Relaxed structures: P63/mmc Ti2AlC(0001) on P4/nmm LaSF(001)

12 cells of Ti2AlC(0001) on 6 of LaSF(001), with [11-20] along [120]; the film is strained by +4.0% and −2.8% in the plane and −0.2% along its normal. The learned potential PET-MAD placed the film on the substrate, for up to three pairs of terminations. DFT then relaxed up to 6 Å on each side of the interface, with the rest of the substrate held and the rest of the film rigid, and the same atoms of each slab alone.

The interface (24 Al, 24 C, 36 F, 36 La, 36 S and 48 Ti atoms), relaxed in r2SCAN+rVV10:
204
Lattice="4.0386 8.0772 0 -8.0772 8.0772 0 0 0 46.08" pbc="T T F"
S -2.017 4.04 6.853
S -6.056 8.078 6.853
S -2.017 8.078 6.853
S 2.021 8.078 6.853
S -6.056 12.117 6.853
S -2.017 12.117 6.853
La 0.004 2.014 7.749
La -4.034 6.053 7.749
La 0.004 6.053 7.749
La -4.034 10.092 7.749
La 0.004 10.092 7.749
La -4.034 14.13 7.749
F -4.033 4.034 9.366
F 0.006 4.034 9.366
F -6.055 6.054 9.364
F -2.017 6.054 9.364
F 2.022 6.054 9.364
F -8.072 8.072 9.366
F -4.033 8.072 9.366
F 0.006 8.072 9.366
F -6.055 10.093 9.364
F -2.017 10.093 9.364
F 2.022 10.093 9.364
F -4.033 12.111 9.366
La -2.017 4.037 10.97
La -6.056 8.076 10.97
La -2.017 8.076 10.97
La 2.022 8.076 10.97
La -6.056 12.114 10.97
La -2.017 12.114 10.97
S 0 2.019 11.793
S -4.039 6.058 11.793
S 0 6.058 11.793
S -4.039 10.097 11.793
S 0 10.097 11.793
S -4.039 14.135 11.793
S -2.019 4.039 13.899
S 2.019 4.039 13.899
S -6.058 8.077 13.899
S -2.019 8.077 13.899
S 2.019 8.077 13.899
S -2.019 12.116 13.899
La 0 2.019 14.721
La -4.039 6.058 14.721
La 0 6.058 14.721
La -4.039 10.097 14.721
La 0 10.097 14.721
La -4.039 14.135 14.721
F 0 0 16.312
F -2.019 2.019 16.312
F -4.039 4.039 16.312
F 0 4.039 16.312
F -6.058 6.058 16.312
F -2.019 6.058 16.312
F 2.019 6.058 16.312
F -4.039 8.077 16.312
F 0 8.077 16.312
F -6.058 10.097 16.312
F -2.019 10.097 16.312
F -4.039 12.116 16.312
La -2.019 4.039 17.904
La 2.019 4.039 17.904
La -6.058 8.077 17.904
La -2.019 8.077 17.904
La 2.019 8.077 17.904
La -2.019 12.116 17.904
S 0 2.019 18.726
S -4.039 6.058 18.726
S 0 6.058 18.726
S -4.039 10.097 18.726
S 0 10.097 18.726
S -4.039 14.135 18.726
S -2.019 4.039 20.831
S 2.019 4.039 20.831
S -6.058 8.077 20.831
S -2.019 8.077 20.831
S 2.019 8.077 20.831
S -2.019 12.116 20.831
La 0.013 1.991 21.543
La -4.019 6.042 21.592
La 0.012 6.059 21.553
La -4.037 10.082 21.565
La -0.006 10.128 21.585
La -4.049 14.119 21.553
F 0.047 3.984 23.192
F -6.042 9.998 23.237
F -4.069 12.089 23.248
F -4.032 4.094 23.314
F 1.987 6.036 23.261
F -1.892 6.08 23.292
F 2.028 10.035 23.327
F -2.04 10.128 23.349
F -6.038 6.038 23.368
F -4.006 7.996 23.409
F 0.032 8.156 23.404
F -4.019 16.06 23.366
La -1.862 3.986 24.699
La -6.089 11.994 24.709
La -6.048 8.007 24.812
La 2.053 8.001 24.776
La -1.945 8.12 24.8
La -2.184 12.172 24.822
S 0.167 1.988 25.915
S 0.168 5.872 25.989
S -4.232 10.08 25.976
S -4.403 13.881 25.99
S -3.25 5.923 26.098
S -0.115 10.684 26.098
Ti 0.319 3.879 27.841
Ti -0.99 1.187 27.948
Ti -2.759 3.886 27.945
Ti -1.372 6.561 27.892
Ti 1.731 6.562 27.878
Ti -6.031 9.328 27.903
Ti -4.618 11.952 27.879
Ti -4.432 6.58 28.002
Ti 0.028 9.206 27.968
Ti -3.003 9.272 27.988
Ti -1.624 11.916 28.038
Ti -3.264 14.644 27.957
C -1.221 4.776 29.021
C 1.831 4.775 28.978
C 0.144 7.426 29.045
C 3.195 7.467 29.034
C 0.471 2.104 29.065
C -4.241 4.78 29.113
C -5.925 7.528 29.124
C -2.909 7.472 29.078
C -1.523 10.131 29.105
C 1.488 10.15 29.056
C -4.563 10.178 29.094
C -3.211 12.863 29.081
Ti -1.087 3.001 30.19
Ti -2.763 5.684 30.232
Ti 0.263 5.66 30.165
Ti -1.414 8.336 30.23
Ti 1.616 8.345 30.202
Ti -7.484 8.387 30.214
Ti -4.454 8.389 30.239
Ti -6.13 11.091 30.17
Ti -3.104 11.076 30.239
Ti -4.791 13.758 30.184
Ti -0.053 11.039 30.251
Ti -1.766 13.768 30.262
Al -0.919 1.215 32.472
Al -2.602 3.907 32.472
Al 0.427 3.907 32.472
Al -4.285 6.6 32.472
Al -1.256 6.6 32.472
Al 1.773 6.6 32.472
Al -5.968 9.292 32.472
Al -2.939 9.292 32.472
Al 0.09 9.292 32.472
Al -4.622 11.985 32.472
Al -1.593 11.985 32.472
Al -3.275 14.677 32.472
Ti -1.048 2.999 34.721
Ti -2.731 5.692 34.721
Ti 0.298 5.692 34.721
Ti -7.443 8.384 34.721
Ti -4.414 8.384 34.721
Ti -1.385 8.384 34.721
Ti 1.644 8.384 34.721
Ti -6.096 11.076 34.721
Ti -3.067 11.077 34.721
Ti -0.039 11.077 34.721
Ti -4.75 13.769 34.721
Ti -1.721 13.769 34.721
C 0.515 2.097 35.864
C -4.196 4.79 35.864
C -1.167 4.79 35.864
C 1.862 4.79 35.864
C -5.879 7.482 35.864
C -2.85 7.482 35.864
C 0.179 7.482 35.864
C 3.208 7.482 35.864
C -4.533 10.175 35.864
C -1.504 10.175 35.864
C 1.525 10.175 35.864
C -3.187 12.867 35.864
Ti -0.951 1.196 37.017
Ti -2.634 3.889 37.017
Ti 0.395 3.889 37.017
Ti -4.316 6.581 37.017
Ti -1.288 6.581 37.017
Ti 1.741 6.581 37.017
Ti -5.999 9.273 37.017
Ti -2.97 9.273 37.017
Ti 0.059 9.273 37.017
Ti -4.653 11.966 37.017
Ti -1.624 11.966 37.017
Ti -3.307 14.658 37.017
Al -1.091 2.979 39.247
Al -2.774 5.671 39.247
Al 0.255 5.671 39.247
Al -7.485 8.364 39.247
Al -4.456 8.364 39.247
Al -1.427 8.364 39.247
Al 1.601 8.364 39.247
Al -6.139 11.056 39.247
Al -3.11 11.056 39.247
Al -0.081 11.056 39.247
Al -4.793 13.748 39.247
Al -1.764 13.748 39.247

The strained slab of P63/mmc Ti2AlC(0001) alone (24 Al, 24 C and 48 Ti atoms), relaxed in r2SCAN+rVV10:
96
Lattice="4.0386 8.0772 0 -8.0772 8.0772 0 0 0 25.6" pbc="T T F"
Ti -0.932 1.082 7.149
Ti -2.614 3.774 7.149
Ti 0.415 3.774 7.149
Ti -4.297 6.467 7.149
Ti -1.268 6.467 7.149
Ti 1.761 6.467 7.149
Ti -5.98 9.159 7.149
Ti -2.951 9.159 7.149
Ti 0.078 9.159 7.149
Ti -4.634 11.851 7.149
Ti -1.605 11.851 7.149
Ti -3.287 14.544 7.149
C 0.537 1.986 8.256
C -4.175 4.679 8.256
C -1.146 4.679 8.256
C 1.883 4.679 8.256
C -5.858 7.371 8.256
C -2.829 7.371 8.256
C 0.2 7.371 8.256
C 3.229 7.371 8.256
C -4.512 10.063 8.256
C -1.483 10.063 8.256
C 1.546 10.063 8.256
C -3.166 12.756 8.256
Ti -1.025 2.887 9.427
Ti -2.708 5.579 9.427
Ti 0.321 5.579 9.427
Ti -7.42 8.272 9.427
Ti -4.391 8.272 9.427
Ti -1.362 8.272 9.427
Ti 1.667 8.272 9.427
Ti -6.074 10.964 9.427
Ti -3.045 10.964 9.427
Ti -0.016 10.964 9.427
Ti -4.728 13.657 9.427
Ti -1.699 13.657 9.427
Al -0.864 1.121 11.682
Al -2.546 3.813 11.682
Al 0.483 3.813 11.682
Al -4.229 6.505 11.682
Al -1.2 6.505 11.682
Al 1.829 6.505 11.682
Al -5.912 9.198 11.682
Al -2.883 9.198 11.682
Al 0.146 9.198 11.682
Al -4.566 11.89 11.682
Al -1.537 11.89 11.682
Al -3.219 14.582 11.682
Ti -0.992 2.905 13.93
Ti -2.675 5.597 13.93
Ti 0.354 5.597 13.93
Ti -7.387 8.29 13.93
Ti -4.358 8.29 13.93
Ti -1.329 8.29 13.93
Ti 1.7 8.29 13.93
Ti -6.04 10.982 13.93
Ti -3.011 10.982 13.93
Ti 0.017 10.982 13.93
Ti -4.694 13.674 13.93
Ti -1.665 13.674 13.93
C 0.571 2.003 15.073
C -4.14 4.695 15.073
C -1.111 4.695 15.073
C 1.918 4.695 15.073
C -5.823 7.388 15.073
C -2.794 7.388 15.073
C 0.235 7.388 15.073
C 3.264 7.388 15.073
C -4.477 10.08 15.073
C -1.448 10.08 15.073
C 1.581 10.08 15.073
C -3.131 12.772 15.073
Ti -0.895 1.102 16.226
Ti -2.578 3.794 16.226
Ti 0.451 3.794 16.226
Ti -4.261 6.486 16.226
Ti -1.232 6.486 16.226
Ti 1.797 6.486 16.226
Ti -5.943 9.179 16.226
Ti -2.914 9.179 16.226
Ti 0.115 9.179 16.226
Ti -4.597 11.871 16.226
Ti -1.568 11.871 16.226
Ti -3.251 14.564 16.226
Al -1.035 2.884 18.457
Al -2.718 5.577 18.457
Al 0.311 5.577 18.457
Al -7.429 8.269 18.457
Al -4.4 8.269 18.457
Al -1.372 8.269 18.457
Al 1.657 8.269 18.457
Al -6.083 10.961 18.457
Al -3.054 10.961 18.457
Al -0.025 10.961 18.457
Al -4.737 13.654 18.457
Al -1.708 13.654 18.457
